Relaxed surfaces of KMgP (P63/mmc)

Miller indices refer to the conventional cell with roughly a = 4.4 Å, c = 9.9 Å. A slab's termination, or an adsorbate's site, needn't be the most stable one. Unless it was free, the lattice is the bulk crystal's, which may come from another functional.

A (0001) slab (8 K, 8 Mg and 8 P atoms), relaxed in r2SCAN:
24
Lattice="4.3484 0 0 0 7.5316 0 0 0 35.7054" pbc="T T F"
K 0 7.296 8.142
P 2.174 1.215 10.04
Mg 0 2.599 10.061
Mg 2.174 6.209 10.454
P 0 5.035 10.606
K 0 0.093 12.834
K 2.174 3.667 12.819
Mg 0 5.028 15.279
P 2.174 6.283 15.32
Mg 2.174 1.255 15.398
P 0 2.512 15.363
K 2.174 3.816 17.836
K 0 7.481 17.87
P 2.174 1.254 20.342
Mg 0 2.511 20.307
P 0 5.014 20.385
Mg 2.174 6.269 20.427
K 0 0.099 22.886
K 2.174 3.673 22.872
P 2.174 6.263 25.099
Mg 0 5.089 25.252
Mg 2.174 1.167 25.644
P 0 2.551 25.665
K 2.174 4.002 27.563

A (0001) slab (4 K, 4 Mg and 4 P atoms), relaxed in r2SCAN with the first 6 atoms held:
12
Lattice="4.3484 0 0 -2.1742 3.7658 0 0 0 33.1873" pbc="T T F"
K 0 0 12.816
Mg 2.174 1.255 15.335
P 0 2.511 15.335
K 0 0 17.853
P 2.174 1.255 20.371
Mg 0 2.511 20.371
K 0 0 7.721
P 2.174 1.255 10.118
Mg 0 2.511 10.234
K 0 0 22.997
P 0 2.511 25.255
Mg 2.174 1.255 25.704
